Relaxed structures: P4/nmm HfSiS(001) on F-43m InP(110)

6 cells of HfSiS(001) on 3 of InP(110), with [100] along [1-1-2]; the film is strained by +2.5% and −3.3% in the plane and +0.5% along its normal. The learned potential PET-MAD placed the film on the substrate, for up to three pairs of terminations. DFT then relaxed up to 6 Å on each side of the interface, with the rest of the substrate held and the rest of the film rigid, and the same atoms of each slab alone.

The strained slab of P4/nmm HfSiS(001) alone (24 Hf, 24 S and 24 Si atoms), relaxed in r2SCAN+rVV10:
72
Lattice="4.162 5.886 0 -8.3241 5.886 0 0 0 28" pbc="T T F"
S -1.13 2.771 6.828
S -3.904 4.733 6.828
S 0.951 5.714 6.828
S -6.679 6.695 6.828
S -1.823 7.676 6.828
S -4.598 9.638 6.828
Hf 1.298 3.262 7.831
Hf -1.476 5.224 7.831
Hf 3.379 6.205 7.831
Hf -4.251 7.186 7.831
Hf 0.605 8.167 7.831
Hf -2.17 10.129 7.831
Si 0.258 1.79 9.963
Si -2.517 3.752 9.963
Si -0.089 4.243 9.98
Si 2.339 4.733 9.963
Si -5.292 5.715 9.963
Si -2.864 6.205 9.98
Si -0.436 6.696 9.963
Si 1.992 7.186 9.98
Si -5.639 8.167 9.98
Si -3.211 8.658 9.963
Si -0.783 9.148 9.98
Si -3.558 11.11 9.98
Hf -1.13 2.771 12.13
Hf -3.904 4.733 12.13
Hf 0.951 5.714 12.13
Hf -6.679 6.695 12.13
Hf -1.823 7.676 12.13
Hf -4.598 9.639 12.13
S 1.298 3.262 13.025
S -1.477 5.224 13.025
S 3.379 6.205 13.025
S -4.252 7.186 13.025
S 0.604 8.167 13.025
S -2.171 10.129 13.025
S -1.131 2.772 14.971
S -3.905 4.734 14.971
S 0.95 5.715 14.971
S -6.68 6.696 14.971
S -1.824 7.677 14.971
S -4.599 9.639 14.971
Hf 1.298 3.262 15.866
Hf -1.477 5.224 15.866
Hf 3.378 6.205 15.866
Hf -4.252 7.186 15.866
Hf 0.604 8.167 15.866
Hf -2.171 10.129 15.866
Si 0.256 1.792 17.987
Si -2.519 3.754 17.987
Si -0.092 4.243 18.011
Si 2.337 4.735 17.987
Si -5.293 5.716 17.987
Si -2.866 6.205 18.011
Si -0.438 6.697 17.987
Si 1.989 7.186 18.011
Si -5.641 8.167 18.011
Si -3.212 8.659 17.987
Si -0.785 9.148 18.011
Si -3.56 11.11 18.011
Hf -1.132 2.771 20.124
Hf -3.906 4.733 20.124
Hf 0.949 5.714 20.124
Hf -6.681 6.695 20.124
Hf -1.825 7.676 20.124
Hf -4.6 9.638 20.124
S 1.296 3.262 21.108
S -1.479 5.224 21.108
S 3.377 6.205 21.108
S -4.254 7.186 21.108
S 0.602 8.167 21.108
S -2.173 10.129 21.108
